Relaxed structures: Fm-3m CaF2(111) on C2/m Sc2Si2O7(110)

6 cells of CaF2(111) on 3 of Sc2Si2O7(110), with [10-1] along [1-1-2]; the film is strained by +1.5% and −4.1% in the plane and +1.6% along its normal. The learned potential PET-MAD placed the film on the substrate, for up to three pairs of terminations. DFT then relaxed up to 6 Å on each side of the interface, with the rest of the substrate held and the rest of the film rigid, and the same atoms of each slab alone.

The interface (36 Ca, 72 F, 84 O, 24 Sc and 24 Si atoms), relaxed in r2SCAN+rVV10:
240
Lattice="-5.3975 5.3045 0 -8.6455 -5.3045 0 0 0 51.84" pbc="T T F"
O -9.042 -2.71 6.707
O -9.759 2.594 6.707
O -5.078 2.594 6.707
O -11.416 0.288 6.942
O -6.735 0.288 6.942
O -2.054 0.288 6.942
Sc -12.3 -1.467 7.379
Sc -7.619 -1.467 7.379
Sc -2.938 -1.467 7.379
Si -9.942 -3.736 7.588
Si -10.659 1.568 7.588
Si -5.978 1.568 7.588
O -11.049 -2.746 8.355
O -6.368 -2.746 8.355
O -7.084 2.558 8.355
O -8.976 -4.292 8.789
O -9.693 1.012 8.789
O -5.012 1.012 8.789
O -8.259 -1.163 9.243
O -3.578 -1.164 9.243
O -4.294 4.141 9.243
Si -13.829 0.021 9.934
Si -9.148 0.021 9.934
Si -4.467 0.021 9.934
Sc -11.53 -2.418 10.373
Sc -6.849 -2.418 10.373
Sc -7.566 2.887 10.373
O -10.411 -0.648 10.715
O -5.73 -0.648 10.715
O -6.446 4.656 10.715
O -7.514 -4.327 10.884
O -8.231 0.978 10.884
O -3.55 0.978 10.884
O -10.133 -3.174 11.865
O -5.452 -3.174 11.865
O -7.986 -1.501 11.866
O -3.305 -1.501 11.866
O -6.169 2.13 11.865
O -4.021 3.803 11.866
Sc -11.512 0.2 12.297
Sc -6.831 0.2 12.297
Sc -2.15 0.2 12.297
Si -9.204 -2.147 12.73
Si -4.523 -2.147 12.73
Si -5.24 3.158 12.73
O -10.133 -1.027 13.471
O -5.452 -1.027 13.471
O -6.169 4.277 13.471
O -8.455 -3 13.871
O -9.171 2.305 13.871
O -4.49 2.305 13.871
O -12.173 0.332 14.271
O -7.492 0.332 14.271
O -2.812 0.332 14.271
Si -7.705 -3.853 15.011
Si -8.421 1.451 15.011
Si -3.74 1.451 15.011
Sc -10.795 -0.895 15.445
Sc -6.114 -0.895 15.445
Sc -6.831 4.41 15.445
O -8.923 -4.499 15.875
O -6.776 -2.826 15.876
O -9.64 0.806 15.875
O -4.959 0.806 15.875
O -7.493 2.479 15.876
O -2.811 2.479 15.876
O -9.417 -1.674 16.953
O -4.736 -1.674 16.953
O -11.95 -0.001 16.954
O -7.269 -0.001 16.954
O -2.588 -0.001 16.954
O -5.452 3.63 16.953
Sc -10.078 -3.605 17.385
Sc -10.795 1.7 17.385
Sc -6.114 1.7 17.385
Si -13.169 -0.647 17.818
Si -8.488 -0.647 17.818
Si -3.807 -0.647 17.818
O -8.7 -4.832 18.559
O -9.417 0.473 18.559
O -4.736 0.473 18.559
O -12.419 -1.5 18.959
O -7.738 -1.5 18.959
O -3.057 -1.5 18.959
O -6.059 -3.473 19.359
O -6.776 1.832 19.359
O -2.095 1.832 19.359
Si -6.988 -2.353 20.099
Si -7.705 2.951 20.099
Si -3.024 2.952 20.099
Sc -10.078 0.605 20.533
Sc -5.397 0.605 20.533
Sc -0.717 0.605 20.533
O -4.222 2.28 20.946
O -8.218 -2.979 20.965
O -10.732 -1.353 20.98
O -6.051 -1.334 20.964
O -8.918 2.301 20.958
O -6.771 3.973 20.959
O -13.334 -0.138 21.844
O -8.688 -0.174 21.993
O -4.013 -0.175 22.007
O -11.192 1.491 22.075
O -6.506 1.47 22.1
O -1.833 1.415 22.204
Sc -5.339 3.245 22.374
Sc -9.354 -2.097 22.465
Sc -4.651 -2.098 22.478
Si -12.45 0.806 22.845
Si -7.75 0.801 22.914
Si -3.133 0.797 22.983
O -7.935 -3.363 23.625
O -8.641 1.974 23.621
O -4.058 1.972 23.636
O -11.846 -0.277 23.868
O -7.15 -0.161 24.07
O -2.668 -0.178 24.208
O -5.752 3.826 24.252
O -9.832 -1.763 24.486
O -5.184 -1.841 24.472
Si -10.983 -0.762 25.146
Si -6.187 -0.782 25.242
Si -1.48 -0.713 25.175
Sc -8.584 -2.971 25.524
Sc -4.875 2.394 25.47
Sc -9.212 2.243 25.574
O -10.309 0.52 25.863
O -5.414 0.464 25.939
O -11.967 -1.699 26.045
O -0.806 0.537 25.952
O -7.367 3.284 26.034
O -7.217 -1.593 26.231
F -4.707 -1.877 27.003
F -9.546 -2.329 27.306
F -8.594 1.409 27.493
F -5.012 2.364 27.591
F -12.64 0.68 27.658
F -2.361 -0.342 28.046
Ca -8.252 -0.69 28.253
Ca -4.444 0.161 28.303
Ca -12.057 -1.449 28.35
Ca -10.929 1.893 28.432
Ca -7.167 2.885 28.426
Ca -9.353 -4.276 28.456
F -10.315 -0.178 29.092
F -6.556 0.609 29.064
F -7.553 -2.595 29.203
F -2.805 1.857 29.168
F -3.967 -1.968 29.342
F -5.47 4.295 29.25
F -9.311 -4.152 30.747
F -8.268 -0.602 30.747
F -4.453 0.273 30.702
F -5.576 -3.376 30.777
F -12.014 -1.459 30.79
F -7.136 2.85 30.75
Ca -6.605 0.802 31.541
Ca -2.844 1.732 31.53
Ca -7.692 -2.695 31.559
Ca -3.915 -1.83 31.578
Ca -10.38 -0.075 31.593
Ca -5.523 4.364 31.584
F -2.285 -0.36 32.349
F -9.839 -2.147 32.377
F -6.054 -1.255 32.355
F -12.565 0.531 32.4
F -8.754 1.406 32.385
F -4.979 2.278 32.368
F -7.729 -2.667 33.927
F -3.947 -1.783 33.927
F -10.428 -0.015 33.927
F -6.646 0.869 33.927
F -2.865 1.753 33.927
F -5.564 4.406 33.927
Ca -9.875 -2.095 34.738
Ca -6.093 -1.211 34.738
Ca -2.312 -0.327 34.738
Ca -12.574 0.557 34.738
Ca -8.792 1.442 34.738
Ca -5.011 2.326 34.738
F -9.322 -4.174 35.549
F -5.541 -3.29 35.549
F -12.021 -1.522 35.549
F -8.24 -0.638 35.549
F -4.458 0.246 35.549
F -7.157 2.898 35.549
F -9.889 -2.078 37.109
F -6.107 -1.194 37.109
F -2.326 -0.309 37.109
F -12.588 0.575 37.109
F -8.806 1.459 37.109
F -5.025 2.343 37.109
Ca -9.336 -4.158 37.92
Ca -5.555 -3.274 37.92
Ca -12.035 -1.505 37.92
Ca -8.254 -0.621 37.92
Ca -4.472 0.263 37.92
Ca -7.171 2.915 37.92
F -7.701 -2.701 38.731
F -3.92 -1.817 38.731
F -10.4 -0.049 38.731
F -6.619 0.836 38.731
F -2.837 1.72 38.731
F -5.536 4.372 38.731
F -9.366 -4.114 40.291
F -5.584 -3.23 40.291
F -12.065 -1.462 40.291
F -8.283 -0.578 40.291
F -4.502 0.306 40.291
F -7.2 2.958 40.291
Ca -7.731 -2.655 41.108
Ca -3.95 -1.771 41.108
Ca -10.43 -0.003 41.108
Ca -6.649 0.882 41.108
Ca -2.867 1.766 41.108
Ca -5.566 4.418 41.108
F -9.886 -2.079 41.916
F -6.104 -1.195 41.916
F -2.323 -0.311 41.916
F -12.584 0.573 41.916
F -8.803 1.457 41.916
F -5.021 2.341 41.916
F -7.772 -2.615 43.455
F -3.991 -1.731 43.455
F -10.471 0.037 43.455
F -6.69 0.921 43.455
F -2.908 1.805 43.455
F -5.607 4.458 43.455
Ca -9.918 -2.04 44.271
Ca -6.137 -1.156 44.271
Ca -2.356 -0.272 44.271
Ca -12.617 0.612 44.271
Ca -8.836 1.497 44.271
Ca -5.054 2.381 44.271
F -9.386 -4.106 45.111
F -5.605 -3.222 45.111
F -12.085 -1.454 45.111
F -8.304 -0.57 45.111
F -4.522 0.315 45.111
F -7.221 2.967 45.111

The strained slab of Fm-3m CaF2(111) alone (36 Ca and 72 F atoms), relaxed in r2SCAN+rVV10:
108
Lattice="-5.3975 5.3045 0 -8.6455 -5.3045 0 0 0 30.72" pbc="T T F"
F -9.828 -2.139 6.604
F -6.047 -1.255 6.604
F -2.265 -0.37 6.604
F -12.527 0.514 6.604
F -8.746 1.398 6.604
F -4.964 2.282 6.604
Ca -9.294 -4.204 7.431
Ca -5.513 -3.32 7.431
Ca -11.993 -1.551 7.431
Ca -8.212 -0.667 7.431
Ca -4.43 0.217 7.431
Ca -7.129 2.869 7.431
F -7.661 -2.745 8.243
F -3.879 -1.861 8.243
F -10.36 -0.093 8.243
F -6.578 0.791 8.243
F -2.797 1.676 8.243
F -5.496 4.328 8.243
F -9.325 -4.164 9.78
F -5.544 -3.28 9.78
F -12.024 -1.512 9.78
F -8.243 -0.627 9.78
F -4.461 0.257 9.78
F -7.16 2.909 9.78
Ca -7.696 -2.703 10.593
Ca -3.914 -1.819 10.593
Ca -10.394 -0.051 10.593
Ca -6.613 0.833 10.593
Ca -2.832 1.717 10.593
Ca -5.53 4.37 10.593
F -9.847 -2.126 11.4
F -6.065 -1.242 11.4
F -2.284 -0.358 11.4
F -12.545 0.526 11.4
F -8.764 1.41 11.4
F -4.982 2.294 11.4
F -7.73 -2.659 12.957
F -3.949 -1.775 12.957
F -10.429 -0.006 12.957
F -6.648 0.878 12.957
F -2.866 1.762 12.957
F -5.565 4.414 12.957
Ca -9.876 -2.086 13.768
Ca -6.095 -1.202 13.768
Ca -2.314 -0.318 13.768
Ca -12.575 0.566 13.768
Ca -8.794 1.45 13.768
Ca -5.012 2.334 13.768
F -9.324 -4.166 14.579
F -5.543 -3.282 14.579
F -12.023 -1.514 14.579
F -8.241 -0.63 14.579
F -4.46 0.255 14.579
F -7.159 2.907 14.579
F -9.89 -2.069 16.14
F -6.109 -1.185 16.14
F -2.328 -0.301 16.14
F -12.589 0.583 16.14
F -8.808 1.467 16.14
F -5.027 2.351 16.14
Ca -9.338 -4.149 16.951
Ca -5.556 -3.265 16.951
Ca -12.037 -1.497 16.951
Ca -8.255 -0.613 16.951
Ca -4.474 0.271 16.951
Ca -7.173 2.923 16.951
F -7.703 -2.692 17.762
F -3.921 -1.808 17.762
F -10.402 -0.04 17.762
F -6.62 0.844 17.762
F -2.839 1.728 17.762
F -5.537 4.38 17.762
F -9.367 -4.106 19.321
F -5.586 -3.222 19.321
F -12.066 -1.454 19.321
F -8.285 -0.57 19.321
F -4.503 0.314 19.321
F -7.202 2.967 19.321
Ca -7.733 -2.646 20.138
Ca -3.952 -1.762 20.138
Ca -10.432 0.006 20.138
Ca -6.65 0.89 20.138
Ca -2.869 1.774 20.138
Ca -5.568 4.426 20.138
F -9.887 -2.071 20.947
F -6.106 -1.187 20.947
F -2.324 -0.302 20.947
F -12.586 0.582 20.947
F -8.805 1.466 20.947
F -5.023 2.35 20.947
F -7.774 -2.607 22.485
F -3.993 -1.723 22.485
F -10.473 0.045 22.485
F -6.691 0.93 22.485
F -2.91 1.814 22.485
F -5.609 4.466 22.485
Ca -9.92 -2.031 23.301
Ca -6.139 -1.147 23.301
Ca -2.357 -0.263 23.301
Ca -12.619 0.621 23.301
Ca -8.838 1.505 23.301
Ca -5.056 2.389 23.301
F -9.388 -4.098 24.141
F -5.606 -3.213 24.141
F -12.087 -1.445 24.141
F -8.305 -0.561 24.141
F -4.524 0.323 24.141
F -7.223 2.975 24.141
